Cubic Zr4AlN3 from first principles

Zr4AlN3 was modelled from Hf4BN3 (Pm-3m; itself a constructed crystal) by replacing Hf by Zr, then replacing B by Al.

How was it computed?
r2SCAN: meta-GGA DFT (our DFT code), gave the structure
HSE06: hybrid DFT (our DFT code), relaxed for itself
PBEsol: plane-wave DFT (our DFT code), relaxed for itself

Computing times, on virtual CPUs of a shared AMD EPYC server
Method | k-points | One run
r2SCAN (our DFT code) | 7×7×7 | 21 s on 1 CPU
r2SCAN (VASP) | 7×7×7 | not given
PBEsol (our DFT code) | 7×7×7 | 13 s on 1 CPU
SCAN (GPAW) | 7×7×7 | not given
TM (VASP) | 7×7×7 | not given
HSE06 (our DFT code) | 6×6×6 | 42 s on 2 CPUs
One run is the wall time to compute the 8-atom cell from scratch, at fixed geometry with those k-points, plus any analysis of its bands, orbitals and charges, which differs between methods.

HSE06 tends to make a metal's bands too wide and its moments too large, so a GGA is often nearer to measurement. The density of states is a broadened average over interpolated bands, and can be 20% or more from the value at the Fermi level itself.

Where are the atoms?
The crystal is cubic (Pm-3m). Its primitive cell in JSON:
{"lattice_angstrom": [[4.8349, 0.0, 0.0], [0.0, 4.8349, 0.0], [0.0, 0.0, 4.8349]], "species": ["Al", "N", "N", "N", "Zr", "Zr", "Zr", "Zr"], "fractional": [[0.5, 0.5, 0.5], [0.5, 0.0, 0.0], [0.0, 0.5, 0.0], [0.0, 0.0, 0.5], [0.0, 0.0, 0.0], [0.0, 0.5, 0.5], [0.5, 0.0, 0.5], [0.5, 0.5, 0.0]]}

What does the calculation predict?
Property | r2SCAN | HSE06 | PBEsol
Formation energy (eV/atom) | −0.994 | −0.903 | −0.966
Volume per atom (Å³) | 14.13 | 13.93 | 13.78
Bulk modulus (GPa) | n/a | 187 | 187
Density of states at E_F (states/eV per atom) | 0.35 | 0.25 | 0.35
Shear modulus (GPa) | n/a | 109 | 105
Debye temperature from elasticity (K) | n/a | 564 | 554

It has no band gap in r2SCAN, and the states at the Fermi level are mainly Zr d. It has none in HSE06 either.

What is known of its stability?
At 0 K, r2SCAN finds no imaginary vibration at the zone centre, though the machine-learned potential MACE-MPA-0 finds it unstable, with imaginary vibration in a supercell of 64 atoms (down to 40i cm⁻¹).